Computed properties of Ti2P4S (P-6m2)

Ti2P4S was built from Ti2P4Se (P-6m2; itself a randomly generated crystal) by replacing Se by S.

VASP relaxed the cell in PBEsol, with PBE PAW potentials (P, S, Ti_sv), a 450 eV cutoff, Gaussian smearing of 0.1 eV. A copy was also relaxed with the machine-learned potential PET-OMAD-S.

Computing times, on virtual CPUs of a shared server
Method | k-points | One run
PBEsol (VASP) | 10×10×4 | 3.4 min on 1 CPU
PET-OMAD-S | n/a | under 1 s on 1 CPU
One run is the wall time to compute the 7-atom cell from scratch, at fixed geometry with those k-points, plus any analysis of its bands, orbitals and charges, which differs between methods.

A machine-learned potential finds that this structure, once disturbed, distorts and gains at least 307 meV per atom. The density of states is a broadened average over interpolated bands, and can be 20% or more from the value at the Fermi level itself. The formation energy's elemental references include orthorhombic P and the S8 molecule.

Formation energy (eV/atom): PBEsol gives −0.104, PET-OMAD-S gives −0.159
Volume per atom (Å³): PBEsol gives 21.09, PET-OMAD-S gives 20.91
Density of states at E_F (states/eV per atom): PBEsol gives 0.68

It has no band gap in PBEsol, and the states at the Fermi level are mainly Ti d and P p.

At 0 K, PET-OMAD-S finds it unstable, with imaginary vibration at the zone centre (down to 225i cm⁻¹).

Hexagonal, P-6m2 (No. 187), with a = 4.166 Å, c = 9.822 Å
P 2h (1/3, 2/3, 0.256), 1e (2/3, 1/3, 0), 1d (1/3, 2/3, 1/2)
Ti 2i (2/3, 1/3, 0.229)
S 1f (2/3, 1/3, 1/2)